Monoclinic Mg2BiGeP from first principles

This crystal was derived from Mg2BiCP (P4mm; itself a randomly generated crystal) by replacing C by Ge.

VASP relaxed the cell in PBEsol, with PBE PAW potentials (Mg, P, Ge_d, Bi_d), a 520 eV cutoff, Gaussian smearing of 0.1 eV. A copy was also relaxed with the machine-learned potential PET-OMat-S.

Computing times, on virtual CPUs of a shared server
Method | k-points | One run
PBEsol (VASP) | 8×8×6 | not given
MS2 (GPAW) | 8×8×6 | 7.6 min on 8 CPUs
HSE06 (VASP) | 5×5×4 | not given
PET-OMat-S | n/a | under 1 s on 1 CPU
One run is the wall time to compute the 5-atom cell from scratch, at fixed geometry with those k-points, plus any analysis of its bands, orbitals and charges, which differs between methods.

An atom moved by 1.3 Å as the cell relaxed, so its bonds may not be those that it was built with. The cell's proportions changed by 95% as it relaxed. A machine-learned potential finds that this structure, once disturbed, distorts and gains at least 78 meV per atom. The density of states is a broadened average over interpolated bands, and can be 20% or more from the value at the Fermi level itself. The orbitals' densities at the program's own Fermi level add up to more than the PBEsol density of states. Two such values in three are over 10% too low, and some by half. The formation energy's elemental references include orthorhombic P.

Formation energy (eV/atom): PBEsol gives −0.045, PET-OMat-S gives −0.046
Volume per atom (Å³): PBEsol gives 26.14, PET-OMat-S gives 27.00
Density of states at E_F (states/eV per atom): PBEsol gives 0.13

It has no band gap in PBEsol.

At 0 K, PET-OMat-S finds it unstable against strain.

The crystal is monoclinic (Pm). Its primitive cell in POSCAR format:
Mg2BiGeP
1.0
4.1328 0 -1.3848
0 -4.576 0
1.8557 0 -7.534
Ge Mg P Bi
1 2 1 1
Direct
0.7232 0.5 0.3572
0.9886 0.5 0.6042
0.5054 0 0.5847
0.8 0 0.799
0.4828 0.5 0.0896